Relaxed structures: amorphous SiO2/HfO2 with an oxide layer of 75% Be and 25% Tl

Each slab has the added oxide between SiO2 below and HfO2 above. Learned potentials melted, quenched and relaxed it. DFT then relaxed only its middle, for up to 12 steps.

A slab (Be6Hf24O103Si24Tl2), relaxed in r2SCAN:
159
Lattice="10.5 0 0 0 10.5 0 0 0 28" pbc="T T F"
O 5.676 0.878 5.248
O 5.989 3.707 5.38
O 4.788 8.552 5.464
O 7.83 5.786 5.655
O 5.156 6.067 6.01
Si 5.959 2.256 6.13
O -0.001 6.681 6.103
O 2.629 6.923 6.142
Si 5.198 10.013 6.067
Si 6.423 5.077 6.156
Si 4.192 7.309 6.37
O 2.158 2.069 6.524
O 1.403 4.589 6.519
Si 8.938 6.659 6.51
O 8.448 8.192 6.503
O 8.978 0.225 6.738
O 3.774 10.405 6.736
O 7.445 2.252 6.753
Si 1.363 6.176 6.843
O 10.113 2.678 7.046
O 6.44 9.789 7.088
O 4.737 2.256 7.23
Si 1.163 3.161 7.206
Si 3.377 1.341 7.32
Si 8.029 9.513 7.296
Si 8.837 1.728 7.35
O 6.666 4.734 7.75
O 8.926 6.031 8.021
O 4.245 7.67 7.967
O 1.363 6.406 8.47
O 6.693 7.176 8.591
Si 7.486 5.762 8.704
O 2.813 1.052 8.817
O 1.645 3.34 8.761
O 8.263 9.516 8.906
O 8.643 1.626 8.958
Si 5.213 7.354 9.208
Tl 0.844 9.501 9.257
Si 2.137 2.182 9.791
Si 8.323 0.304 9.922
Si 0.892 5.96 9.962
O 5.14 8.772 10.139
O 7.521 5.197 10.185
O 5.027 6.053 10.184
O 10.435 4.735 10.536
O 6.898 0.26 10.65
O 1.06 1.365 10.584
O 3.213 3.017 10.599
O 0.141 7.277 10.628
O 9.453 0.087 11.008
O 5.702 3.521 10.978
Si 6.112 5.077 11.001
O 2.117 5.486 10.966
O 4.591 0.954 11.092
Si 5.498 10.089 11.097
Si 4.482 2.546 11.454
Be 0.076 0.9 11.614
Si 0.939 4.68 11.898
Si 10.284 7.217 12.261
O 6.406 5.68 12.462
O 1.03 3.3 12.614
O 8.735 6.896 12.586
O 5.435 9.592 12.64
O 0.398 8.633 12.732
O 0.558 5.925 12.913
O 4.172 2.939 12.972
Tl 3.637 7.192 13.028
O 0.345 0.826 13.166
Si 7.706 5.951 13.452
Be 0.936 2.226 13.699
O 2.812 0.47 13.837
Si 0.192 9.817 13.849
O 8.184 4.551 14.098
Si 5.445 9.985 14.245
O 9.214 9.729 14.371
Be 8.119 0.263 14.649
Hf 3.624 2.021 14.584
O 5.32 1.029 14.688
O 7.154 6.853 14.68
O 6.952 9.636 14.717
O 4.445 5.923 14.867
O 8.184 1.761 14.951
O 4.261 9.077 14.96
Be 2.742 9.98 15.021
O 1.533 2.666 15.084
O 1.204 9.398 15.079
Be 5.859 6.133 15.468
Be 3.57 5.034 15.639
Hf 7.938 3.477 15.808
O 4.128 3.584 15.98
Hf 7.734 8.281 16.197
O 9.613 7.178 16.328
O 3.008 0.15 16.494
O 6.489 4.868 16.455
O 2.312 5.196 16.572
O 5.833 7.313 16.584
O 9.606 4.267 16.666
Hf 1.006 3.548 16.867
Hf 0.47 8.533 16.916
O 9.278 9.704 16.89
O 2.457 7.943 16.968
O 6.198 9.681 17.038
Hf 4.37 8.716 17.114
Si 4.176 3.363 17.591
O 0.514 1.778 17.704
O 7.902 1.849 17.669
O 5.205 2.231 17.909
O 2.709 2.741 17.927
Hf 9.452 5.892 18.149
O 7.83 7.234 18.077
Hf 2.39 0.746 18.245
Hf 9.403 0.658 18.245
Hf 6.188 6.012 18.209
Hf 6.294 0.66 18.302
Hf 2.437 6.33 18.285
O 0.574 7.201 18.471
O 4.321 7.191 18.524
O 4.349 4.659 18.564
O 0.843 9.926 18.613
O 0.802 4.7 18.674
O 4.212 10.102 18.725
O 7.814 4.793 18.799
O 7.85 10.037 18.926
O 2.552 0.653 20.393
O 6.052 0.657 20.394
O 9.544 0.658 20.394
O 2.553 5.903 20.392
O 6.05 5.906 20.392
O 9.544 5.907 20.393
O 2.557 3.377 20.584
O 6.057 3.38 20.59
O 9.556 3.382 20.59
O 2.557 8.628 20.586
O 6.057 8.631 20.59
O 9.555 8.632 20.59
Hf 0.806 4.494 20.876
Hf 4.306 4.495 20.877
Hf 7.805 4.497 20.879
Hf 0.807 9.744 20.877
Hf 4.308 9.745 20.878
Hf 7.805 9.747 20.881
Hf 2.557 1.908 21.977
Hf 6.056 1.909 21.98
Hf 9.555 1.911 21.979
Hf 2.557 7.157 21.975
Hf 6.057 7.158 21.978
Hf 9.555 7.16 21.978
O 0.803 0.615 22.347
O 4.307 0.615 22.349
O 0.803 5.865 22.345
O 4.306 5.864 22.348
O 7.801 0.618 22.354
O 0.809 3.056 22.403
O 4.304 3.056 22.404
O 7.807 3.059 22.405
O 7.801 5.867 22.352
O 0.809 8.306 22.402
O 4.306 8.306 22.404
O 7.808 8.309 22.406

A slab (Be6Hf24O103Si24Tl2), relaxed in r2SCAN:
159
Lattice="10.5 0 0 0 10.5 0 0 0 28" pbc="T T F"
O 1.223 1.496 5.305
O 0.797 4.043 5.298
O 8.543 4.627 5.274
O 10.306 6.548 5.296
O 5.775 4.204 5.535
O 3.434 2.932 5.59
O 0.224 9.252 5.634
Si 10.056 5 5.779
Si 1.808 2.898 5.914
Si 1.114 0.074 6.087
Si 7.151 4.893 6.098
O 6.842 6.506 6.13
O 2.092 7.518 6.126
O 2.669 10.062 6.14
Si 0.482 7.724 6.178
O 4.549 8.046 6.436
Si 4.738 3.371 6.492
Si 3.081 8.616 6.774
Si 5.918 7.465 7.067
O 5.706 2.26 7.263
O 10.038 4.964 7.41
O 0.391 0.531 7.455
O 7.397 4.171 7.545
O 6.677 8.809 7.549
O 8.363 1.619 7.64
O 1.788 3.089 7.552
O 4.088 4.281 7.689
O 0.072 7.45 7.754
Si 7.131 2.637 8.029
Si 9.507 0.617 8.262
O 2.691 8.867 8.339
Si 2.647 4.184 8.424
O 1.87 5.605 8.414
Si 0.286 5.98 8.434
O 5.611 6.534 8.36
O 8.942 9.605 8.367
Si 7.537 9.067 8.895
O 7.012 2.651 9.641
O 9.858 1.291 9.684
O 7.563 7.651 9.711
Si 6.266 6.657 9.828
Si 2.78 9.46 9.809
O 4.084 10.429 9.841
O 2.971 3.619 9.891
O 6.733 10.109 9.854
O 10.333 5.815 9.967
O 1.427 10.184 10.309
O 6.605 5.235 10.464
Si 5.417 10.44 10.762
O 5.136 7.167 10.857
O 2.925 8.288 10.916
Si 9.771 1.924 11.147
Si 6.918 2.334 11.225
O 10.097 3.496 11.165
Si 0.189 4.992 11.335
O 5.652 1.371 11.432
Si 3.018 3.853 11.498
O 8.292 1.648 11.727
O 1.767 4.907 11.719
Si 4.244 8.071 11.838
Si 0.908 10.151 11.854
O 4.379 4.652 11.983
Si 6 4.969 11.971
O 5.142 9.419 11.991
O 0.284 1.137 12.142
O 2.865 2.457 12.237
O 10.324 9.006 12.156
O 6.72 3.545 12.275
O 9.986 5.803 12.534
O 6.5 6.144 12.94
O 2.166 10.184 12.922
Be 2.468 1.302 13.105
O 3.7 7.646 13.289
Hf 10.102 7.517 13.43
Be 2.626 6.709 13.942
Be 2.542 8.985 14.057
O 1.43 7.714 14.154
O 2.751 5.338 14.572
O 8.579 7.537 14.613
O 2.477 1.575 14.65
Tl 8.573 3.205 14.761
Be 4.097 4.646 14.797
Hf 6.714 6.798 14.838
O 5.27 1.058 14.884
O 5.495 5.128 15.06
O 8.22 0.619 15.322
O 5.699 8.374 15.318
Si 3.921 1.744 15.415
Be 1.038 1.895 15.417
O 3.004 9.49 15.447
Be 6.703 0.738 15.504
O 0.699 3.346 15.5
O 4.022 3.335 15.739
O 0.349 0.746 16.22
Hf 1.798 4.733 16.379
O 0.347 6.013 16.747
Hf 4.801 9.464 16.658
O 6.988 6.059 16.792
O 3.609 0.997 16.869
O 6.99 3.071 16.947
O 6.474 0.194 16.972
Hf 8.981 10.25 16.972
Hf 5.568 4.562 17.079
O 3.655 5.63 17.06
Hf 1.799 10.099 17.127
O 0.229 8.962 17.523
O 8.344 8.469 17.722
O 3.077 8.706 17.802
O 2.093 3.459 17.951
O 5.413 8.214 18.113
Hf 10.442 7.092 18.33
Hf 6.653 1.709 18.406
Tl 10.028 3.176 18.392
O 5.062 3.169 18.515
Hf 3.668 6.969 18.524
Hf 7.102 7.158 18.476
O 8.562 0.797 18.624
Hf 3.362 2.112 18.616
O 1.908 0.622 18.887
O 5.072 0.662 19.047
O 5.413 5.815 18.958
O 8.821 6.055 18.991
O 1.731 6.324 18.987
O 3.497 1.913 20.612
O 7.002 1.914 20.613
O 10.49 1.917 20.618
O 0 7.169 20.626
O 3.506 7.168 20.618
O 7.001 7.167 20.622
O 3.501 4.64 20.803
O 7 4.639 20.812
O 10.498 4.643 20.816
O 3.497 9.888 20.811
O 7 9.886 20.814
O 10.496 9.889 20.818
Hf 1.746 0.506 21.101
Hf 5.249 0.502 21.095
Hf 8.746 0.506 21.102
Hf 1.751 5.759 21.102
Hf 5.251 5.758 21.1
Hf 8.748 5.758 21.108
Hf 3.499 3.171 22.194
Hf 6.997 3.166 22.199
Hf 10.497 3.171 22.202
Hf 3.499 8.419 22.205
Hf 6.998 8.419 22.208
Hf 10.498 8.422 22.212
O 1.746 1.878 22.569
O 5.249 1.875 22.564
O 8.744 1.875 22.575
O 1.752 4.319 22.624
O 5.245 4.316 22.625
O 8.746 4.318 22.632
O 1.757 7.127 22.577
O 5.249 7.124 22.578
O 8.747 7.126 22.584
O 1.748 9.57 22.632
O 5.248 9.568 22.628
O 8.746 9.57 22.636

A slab (Be6Hf24O103Si24Tl2), relaxed in r2SCAN:
159
Lattice="10.5 0 0 0 10.5 0 0 0 28" pbc="T T F"
O 4.267 8.167 5.237
O 5.078 5.465 5.291
O 4.216 2.88 5.365
O 3.462 0.288 5.48
O 9.48 2.924 5.677
O 6.843 3.628 5.729
O 1.594 2.156 5.759
Si 5.203 6.975 5.916
O 1.657 8.867 5.876
Si 3.172 1.799 6.036
Si 5.261 3.991 5.99
O 6.788 7.422 6.019
Si 3.259 9.254 5.987
O 10.28 0.239 6.112
O 8.656 5.58 6.2
O 9.494 8.159 6.248
Si 0.085 1.847 6.308
Si 8.335 3.964 6.304
Si 0.212 9.227 6.599
Si 8.275 7.118 6.68
O 4.516 6.729 7.356
O 3.427 1.845 7.647
O 4.916 3.97 7.603
O 3.715 9.208 7.558
O 0.013 2.103 7.91
O 8.313 3.641 7.885
O 0.502 9.185 8.218
O 8.092 7.309 8.3
Si 3.869 7.798 8.355
Si 4.4 2.756 8.576
Si 9.313 2.744 8.778
O 2.362 7.375 8.783
O 5.733 1.923 8.971
O 8.379 1.533 9.258
Si 0.968 8.053 9.309
O 10.356 6.761 9.527
Si 8.684 6.966 9.748
O 4.755 7.996 9.701
O 3.479 3.262 9.786
O 10.028 3.741 9.802
Si 6.981 1.873 10.005
Be 0.401 4.847 10.097
O 5.358 5.013 10.247
O 8.014 5.668 10.373
O 7.21 3.257 10.79
O 8.405 8.185 10.786
O 1.066 8.737 10.755
Si 6.77 4.789 10.969
O 1.57 4.982 11.069
O 7.05 0.748 11.171
Hf 3.689 4.518 11.288
Si 4.638 7.988 11.309
O 9.794 0.092 11.432
O 3.944 9.333 11.793
O 4.092 6.585 11.913
Si 0.508 9.67 11.981
Si 8.373 0.532 12.114
O 6.109 7.832 12.102
Si 7.685 8.259 12.252
O 1.754 0.044 12.528
O 6.487 5.148 12.516
O 4.149 3.157 12.588
Si 1.069 5.007 12.676
O 0.038 3.771 12.815
O 0.208 6.337 12.825
Be 5.472 6.26 12.851
O 7.828 9.718 12.915
O 8.732 1.762 13.06
Si 3.2 10.014 13.094
O 10.461 8.788 13.233
O 8.321 7.233 13.302
O 2.507 5.074 13.385
O 4.116 0.765 13.562
Si 9.395 3.072 13.771
Si 9.894 7.348 13.774
Si 3.987 2.333 13.977
O 8.162 3.978 14.206
O 3.075 8.947 14.242
O 5.047 5.888 14.288
Be 3.442 5.888 14.375
O 2.667 2.556 14.882
O 5.231 2.815 14.963
Hf 6.394 4.508 14.985
O 10.276 2.651 15.051
O 9.971 7.056 15.319
Tl 5.919 9.523 15.328
Be 1.255 2.225 15.385
Be 2.603 8.184 15.478
O 3.023 6.703 15.556
Tl 9.772 9.906 16.168
O 7.665 4.957 16.604
O 0.941 1.569 16.729
O 5.202 4.747 16.748
O 1.875 8.682 16.688
O 8.255 1.385 16.862
O 7.699 7.928 16.938
O 10.257 4.637 17.089
Hf 9.129 6.408 17.106
O 3.578 0.948 17.158
Hf 4.044 2.915 17.191
O 2.703 4.538 17.167
Hf 9.731 2.729 17.269
Hf 4.018 6.385 17.337
O 4.662 8.341 17.283
Be 4.172 10.028 17.823
O 5.707 10.275 18.149
O 5.782 2.769 18.206
O 0.269 6.74 18.305
Hf 1.838 1.091 18.488
Hf 7.148 1.149 18.494
Hf 6.75 4.69 18.466
Hf 1.289 4.817 18.515
Hf 1.413 8.422 18.539
Hf 6.568 8.354 18.483
O 0.43 10.109 18.618
O 5.643 6.394 18.663
O 0.531 2.873 18.799
O 8.271 3.02 18.897
O 8.216 6.171 18.931
O 2.784 6.491 18.91
O 3.102 2.797 18.971
O 3.049 9.836 18.979
O 8.031 9.856 19.005
O 1.787 1.161 20.607
O 7.037 1.158 20.607
O 1.787 4.659 20.609
O 7.035 4.66 20.609
O 1.787 8.16 20.606
O 7.037 8.155 20.606
O 4.315 1.16 20.808
O 9.567 1.156 20.807
O 4.315 4.662 20.807
O 9.565 4.654 20.808
O 4.316 8.16 20.805
O 9.566 8.157 20.805
Hf 3.204 2.911 21.091
Hf 8.454 2.905 21.093
Hf 3.204 6.411 21.092
Hf 8.455 6.406 21.091
Hf 3.204 9.909 21.092
Hf 8.455 9.908 21.091
Hf 0.543 1.155 22.194
Hf 5.79 1.158 22.194
Hf 0.541 4.654 22.194
Hf 5.79 4.66 22.195
Hf 0.54 8.156 22.193
Hf 5.792 8.158 22.193
O 1.838 2.907 22.565
O 4.644 2.912 22.62
O 7.085 2.907 22.564
O 9.897 2.905 22.619
O 1.838 6.41 22.565
O 4.647 6.412 22.619
O 7.089 6.411 22.566
O 9.898 6.406 22.616
O 1.838 9.907 22.565
O 4.646 9.908 22.618
O 7.087 9.911 22.563
O 9.897 9.906 22.618

A slab (Be6Hf24O103Si24Tl2), relaxed in r2SCAN:
159
Lattice="10.5 0 0 0 10.5 0 0 0 28" pbc="T T F"
O 6.141 0.869 5.22
O 4.824 8.987 5.341
O 6.362 3.542 5.447
O 5.346 5.989 5.398
O 8.602 1.873 5.507
O 3.577 0.885 5.84
Si 7.016 2.098 5.847
Si 4.957 0.007 5.948
O 0.947 1.643 5.981
O 10.083 3.88 5.97
O 9.335 6.486 6.031
Si 5.143 7.518 6.008
O 1.465 5.712 6.074
Si 9.977 2.309 6.316
Si 5.979 4.816 6.376
Si 10.425 5.354 6.526
O 6.708 7.78 6.488
O 1.809 9.721 6.633
Si 2.174 0.802 6.661
Si 7.979 6.825 6.906
O 3.753 7.246 6.871
O 7.331 5.355 7.096
Si 2.366 6.455 7.225
O 6.782 2.084 7.46
O 5.356 10.391 7.546
O 5.014 4.557 7.657
O 1.222 7.476 7.77
O 9.706 1.882 7.862
Si 1.21 9.049 7.98
O 10.347 5.186 8.142
O 8.545 7.534 8.226
Si 6.513 0.741 8.317
O 2.41 1.189 8.257
O 10.334 9.829 8.255
O 7.905 10.429 8.335
O 2.702 5.34 8.352
Si 9.359 0.531 8.696
Si 4.13 4.897 8.973
O 2.208 9.354 9.257
Si 2.417 0.408 9.694
O 6.042 1.412 9.746
O 4.079 3.436 9.713
Si 10.386 5.205 9.728
Si 8.425 7.356 9.82
O 4.719 6.048 9.912
O 9.023 5.917 10.199
O 9.27 0.813 10.277
O 6.883 7.414 10.267
O 1.156 6.005 10.361
O 3.741 0.851 10.464
Si 4.738 2.139 10.455
O 10.345 3.782 10.499
O 9.289 8.408 10.69
O 1.267 0.737 10.781
Si 5.958 6.261 10.941
O 6.666 4.889 11.277
Si 10.331 0.745 11.49
Si 1.465 6.18 11.939
O 4.925 2.608 11.982
Si 10.252 3.753 12.139
Si 9.831 8.322 12.241
O 10.162 2.127 12.332
O 2.984 6.337 12.341
O 5.447 6.96 12.326
Be 7.431 4.298 12.416
O 0.772 7.58 12.371
O 10.05 9.96 12.49
O 8.948 4.585 12.707
O 0.93 4.787 12.67
Tl 6.368 9.407 13.071
O 8.891 7.404 13.195
Si 4.264 6.411 13.319
Si 5.159 3.322 13.442
O 6.779 3.479 13.527
O 4.57 4.85 13.698
Be 9.111 5.936 13.731
Tl 8.239 1.7 14.361
O 4.139 7.474 14.495
O 4.562 2.36 14.551
O 10.417 2.89 14.662
O 9.425 5.411 15.158
Be 10.386 4.194 15.348
O 5.336 9.816 15.299
O 2.107 1.235 15.392
Be 4.226 8.726 15.393
Be 3.573 1.726 15.456
Be 0.762 1.963 15.489
O 3.34 9.133 16.654
O 0.616 4.159 16.758
O 0.172 1.529 16.94
Hf 5.807 0.139 17.048
O 4.016 1.329 16.964
O 7.428 1.462 17.015
O 3.854 4.136 17.015
O 7.248 4.241 16.975
O 7.267 6.723 17.015
O 0.29 9.512 17
O 7.564 9.457 16.973
O 3.858 6.602 17.126
Hf 2.03 0.11 17.211
Hf 8.972 5.558 17.194
O 0.403 6.635 17.165
Hf 5.569 5.383 17.446
Hf 9.117 0.13 17.502
Hf 2.153 5.409 17.459
O 5.501 9.212 18.444
Hf 3.906 2.748 18.52
Hf 0.366 2.88 18.507
Hf 7.346 2.859 18.507
Hf 0.357 8.091 18.548
Hf 3.767 8.091 18.492
Hf 7.341 8.088 18.513
O 9.173 4.011 18.56
O 2.098 1.452 18.837
O 2.093 9.246 18.823
O 5.642 1.468 18.941
O 2.088 3.987 18.86
O 5.59 3.987 18.877
O 9.036 6.738 18.935
O 9.118 9.243 18.934
O 9.128 1.501 19.019
O 2.122 6.713 19.028
O 5.624 6.721 19.007
O 0.353 7.868 20.65
O 3.848 7.87 20.65
O 7.356 7.868 20.647
O 0.354 2.618 20.655
O 3.848 2.621 20.653
O 7.356 2.618 20.652
O 0.357 0.091 20.845
O 3.856 0.095 20.844
O 7.357 0.093 20.846
O 0.359 5.34 20.846
O 3.856 5.344 20.845
O 7.358 5.342 20.84
Hf 2.106 1.212 21.137
Hf 5.607 1.21 21.136
Hf 9.108 1.21 21.137
Hf 2.106 6.461 21.136
Hf 5.608 6.46 21.131
Hf 9.109 6.459 21.133
Hf 0.357 3.875 22.239
Hf 3.856 3.877 22.236
Hf 7.358 3.876 22.232
Hf 0.356 9.123 22.235
Hf 3.855 9.127 22.234
Hf 7.357 9.122 22.233
O 2.105 2.585 22.609
O 5.605 2.585 22.604
O 9.107 2.583 22.608
O 2.104 7.834 22.605
O 5.606 7.834 22.599
O 9.106 7.831 22.602
O 2.109 5.027 22.666
O 5.609 5.026 22.66
O 9.106 5.025 22.662
O 2.107 10.276 22.664
O 5.606 10.274 22.663
O 9.107 10.273 22.664

A slab (Be6Hf24O103Si24Tl2), relaxed in r2SCAN:
159
Lattice="10.5 0 0 0 10.5 0 0 0 28" pbc="T T F"
O 1.266 4.502 5.228
O 0.423 7.21 5.336
O 9.204 5.132 5.405
O 2.024 1.841 5.553
O 6.231 4.824 5.593
O 1.295 9.807 5.621
O 7.524 7.031 5.661
O 6.347 9.361 5.743
Si 0.225 5.643 5.792
O 9.134 9.117 5.776
O 3.734 3.728 5.937
Si 7.704 5.474 5.999
Si 2.143 3.384 6.057
Si 0.193 8.676 6.061
O 3.873 10.435 6.145
Si 7.675 8.526 6.223
Si 2.305 0.413 6.287
Si 4.957 4.532 6.621
Si 5.14 9.681 6.818
O 4.251 5.845 7.26
O 0.579 5.734 7.386
O 7.866 5.01 7.548
O 1.551 3.405 7.599
O 4.654 8.32 7.557
O 0.396 8.59 7.653
O 5.615 3.677 7.838
O 7.579 8.41 7.848
O 2.048 0.667 7.87
O 5.914 10.472 8.02
O 7.849 2.363 8.287
Si 4.088 7.032 8.347
O 10.075 0.945 8.38
Si 7.139 3.821 8.367
Si 1.022 4.642 8.511
O 2.556 7.418 8.697
Si 7.001 9.549 8.843
Si 1.189 8.236 9.001
Si 1.023 0.693 9.064
Si 8.743 1.387 9.178
O 10.222 4.158 9.379
O 8.064 0.018 9.551
O 2.188 4.758 9.649
O 4.896 6.413 9.645
O 1.327 9.734 9.733
O 6.892 4.463 9.862
O 1.153 1.967 10.079
O 0.31 7.425 10.064
O 6.332 8.805 10.074
Si 10.459 3.015 10.502
O 9.1 2.164 10.555
Be 3.001 3.973 10.643
Si 5.709 5.339 10.551
O 4.561 4.242 11.096
O 8.475 7.797 11.329
Be 7.191 8.678 11.318
Si 10.051 7.718 11.514
O 2.879 2.864 11.847
O 6.252 5.979 11.929
O 0.32 3.632 11.985
Tl 2.891 9.119 11.99
O 0.14 9.011 12.269
O 0.149 6.396 12.359
Be 10.293 0.002 12.539
Si 4.357 3.253 12.524
O 1.082 0.887 12.575
O 6.605 9.467 12.584
Be 1.542 2.404 12.671
O 8.574 4.97 12.678
O 8.948 0.652 12.904
O 5.525 2.229 12.859
Si 10.18 4.948 12.879
Si 7.309 5.864 13.156
Hf 7.275 0.916 13.704
O 3.87 4.315 13.676
O 7.516 7.324 13.826
Be 1.807 0.797 13.938
Si 6.585 8.664 14.013
O 1.762 2.333 14.306
O 0.187 4.615 14.347
O 2.651 10.12 14.32
O 6.733 5.009 14.414
O 5.064 8.32 14.481
O 7.234 9.808 14.953
O 7.833 1.944 15.309
Si 3.746 4.321 15.29
Tl 0.5 7.299 15.553
Hf 3.767 9.286 15.657
O 4.26 2.898 15.82
Hf 0.831 3.303 15.789
O 4.602 5.583 15.811
Si 6.22 5.488 15.855
O 2.354 4.69 16.13
O 6.642 6.894 16.516
O 5.095 0.012 16.559
O 0.037 1.53 16.634
O 9.693 4.001 16.771
O 2.611 8.222 16.816
O 2.545 0.342 17.04
O 6.548 4.372 16.973
Hf 8.582 1.885 17.091
Hf 4.08 1.687 17.371
Be 1.243 1.252 17.678
O 2.013 2.748 17.682
O 9.432 6.977 17.741
O 6.33 1.703 17.945
O 8.391 0.046 18.077
O 4.785 8.538 18.317
Hf 6.13 10.1 18.309
Hf 9.462 5.064 18.388
Hf 6.028 6.986 18.384
Hf 2.747 4.513 18.471
Hf 2.447 9.392 18.538
O 8.339 3.124 18.726
O 4.326 3.222 18.726
Hf 6.381 3.601 18.748
Hf 9.415 8.77 18.676
O 7.365 8.413 18.84
O 0.927 5.32 18.942
O 0.831 8.372 18.908
O 0.997 0.468 19.01
O 4.382 5.795 18.97
O 4.325 0.427 19.082
O 7.556 5.627 19.086
O 2.597 4.484 20.646
O 6.101 4.476 20.649
O 9.597 4.48 20.646
O 2.592 9.73 20.646
O 9.589 9.73 20.649
O 6.099 9.727 20.651
O 2.598 1.755 20.848
O 2.596 7.007 20.832
O 6.095 7.001 20.84
O 9.593 7.004 20.836
O 6.098 1.751 20.855
O 9.596 1.755 20.85
Hf 0.845 0.64 21.135
Hf 4.346 0.64 21.142
Hf 7.847 0.638 21.143
Hf 0.844 5.89 21.124
Hf 4.343 5.888 21.13
Hf 7.845 5.885 21.13
Hf 2.598 3.226 22.232
Hf 6.099 3.223 22.236
Hf 9.599 3.226 22.234
Hf 2.594 8.471 22.225
Hf 6.096 8.468 22.23
Hf 9.594 8.469 22.228
O 0.847 4.515 22.597
O 4.345 4.514 22.602
O 7.85 4.513 22.604
O 0.841 9.76 22.6
O 4.34 9.759 22.604
O 7.843 9.757 22.609
O 0.849 2.075 22.663
O 4.347 2.074 22.668
O 7.849 2.072 22.671
O 0.846 7.319 22.652
O 4.342 7.319 22.656
O 7.844 7.317 22.656

A slab (Be6Hf24O103Si24Tl2), relaxed in r2SCAN:
159
Lattice="10.5 0 0 0 10.5 0 0 0 28" pbc="T T F"
O 4.432 2.27 5.163
O 1.666 3.479 5.28
O 6.175 0.134 5.449
O 9.395 3.806 5.508
O 7.003 2.709 5.581
O 8.606 9.774 5.832
Si 5.783 1.675 5.89
Si 3.135 2.977 5.896
O 7.207 5.324 6.123
O 6.801 7.912 6.105
Si 0.353 3.848 6.232
Si 7.929 3.869 6.234
O 0.163 8.031 6.155
Si 7.053 9.508 6.275
O 0.58 0.2 6.389
O 3.737 4.37 6.461
O 2.503 6.864 6.608
Si 10.016 9.482 6.572
O 0.433 5.36 6.848
O 2.725 1.775 6.902
Si 6.63 6.561 7.01
Si 0.928 6.899 7.061
Si 3.577 5.791 7.207
O 5.041 6.431 7.299
Si 1.262 1.297 7.391
O 0.365 2.667 7.378
O 5.627 1.62 7.525
O 8.175 3.65 7.821
O 6.676 9.743 7.848
O 9.646 9.429 8.14
O 7.392 6.573 8.455
Si 6.426 0.661 8.583
O 2.892 5.455 8.639
O 0.65 7.372 8.617
O 1.536 0.612 8.82
O 7.923 1.244 8.845
Si 8.051 2.847 9.2
Si 10.145 8.411 9.322
O 5.683 0.324 9.977
O 6.744 3.298 10.004
Si 7.492 7.028 10.003
O 9.36 3.076 10.108
Si 3.346 5.527 10.23
O 8.973 7.674 10.155
Si 1.204 0.186 10.336
Be 6.146 4.675 10.33
O 6.42 8.22 10.366
O 0.481 9.255 10.409
O 4.647 4.625 10.468
O 7.087 5.782 10.906
O 3.661 6.992 10.851
O 2.02 4.936 10.996
Si 6.167 9.671 11.011
O 2.612 0.082 11.117
O 0.327 1.218 11.166
Si 9.808 2.415 11.509
Be 4.552 7.618 11.832
O 4.746 9.292 11.813
O 7.259 10.11 12.034
O 0.133 3.547 12.31
O 8.605 1.867 12.419
Tl 6.035 2.903 12.449
Si 1.571 4.27 12.37
Si 3.472 10.178 12.37
O 2.742 3.219 12.795
Be 8.061 0.514 12.92
O 4.039 0.968 13.165
O 4.806 7.377 13.446
O 2.766 9.102 13.384
O 1.342 5.335 13.575
Si 3.091 2.112 13.908
O 1.751 1.272 14.234
Si 3.58 8.078 14.317
O 8.06 0.251 14.446
Tl 8.053 5.41 14.474
Be 5.74 7.921 14.71
O 0.095 9.931 15.072
O 3.751 2.75 15.181
O 2.722 7.077 15.23
Si 0.669 0.865 15.319
O 9.957 2.035 15.263
O 7.018 7.547 15.327
Si 8.366 1.496 15.368
O 7.277 2.665 15.399
Hf 1.087 5.893 15.399
O 10.297 7.394 15.528
O 4.546 8.697 15.483
Be 9.636 8.871 15.503
Be 4.55 2.779 16.423
O 1.006 4.229 16.612
O 1.187 1.167 16.872
O 5.349 4.013 16.988
O 8.878 9.038 16.955
O 8.497 1.215 17.051
O 5.215 1.526 17.154
O 8.672 3.819 17.298
O 1.624 6.545 17.346
O 5.19 6.776 17.305
Hf 3.383 7.775 17.342
O 8.706 6.52 17.359
Hf 7.078 7.717 17.352
O 1.656 9.024 17.431
Hf 6.88 2.781 17.504
Hf 10.372 2.803 17.453
Hf 10.458 7.862 17.728
O 3.942 9.329 18.357
O 6.79 9.459 18.413
Hf 1.59 0.115 18.69
Hf 5.101 0.325 18.739
Hf 5.089 5.231 18.688
Hf 8.584 10.454 18.671
O 3.373 4.142 18.76
Hf 1.724 5.136 18.814
Hf 8.638 5.197 18.843
O 10.495 4.048 19.05
O 6.845 4.139 19.038
O 10.397 1.406 19.085
O 10.291 9.391 19.069
O 3.268 1.208 19.22
O 6.98 1.412 19.183
O 3.355 6.686 19.167
O 6.949 6.657 19.196
O 10.387 6.596 19.278
O 1.631 0.227 20.86
O 5.132 0.231 20.86
O 8.639 0.226 20.861
O 1.63 5.476 20.861
O 5.129 5.479 20.859
O 8.639 5.478 20.861
O 1.63 2.755 21.056
O 5.127 2.758 21.053
O 8.628 2.755 21.058
O 1.627 8.005 21.06
O 5.127 8.006 21.057
O 8.624 8.004 21.059
Hf 3.378 1.643 21.344
Hf 6.877 1.645 21.345
Hf 10.379 1.642 21.344
Hf 3.376 6.894 21.346
Hf 6.875 6.893 21.347
Hf 10.376 6.892 21.347
Hf 1.63 4.228 22.445
Hf 5.128 4.229 22.444
Hf 8.631 4.229 22.445
Hf 1.628 9.479 22.446
Hf 5.128 9.48 22.445
Hf 8.628 9.478 22.446
O 3.377 0.274 22.817
O 6.88 0.274 22.815
O 10.38 0.272 22.818
O 3.378 5.524 22.818
O 6.879 5.523 22.816
O 10.38 5.523 22.82
O 3.38 3.083 22.87
O 6.876 3.084 22.869
O 10.38 3.082 22.868
O 3.378 8.334 22.871
O 6.874 8.332 22.873
O 10.375 8.332 22.87
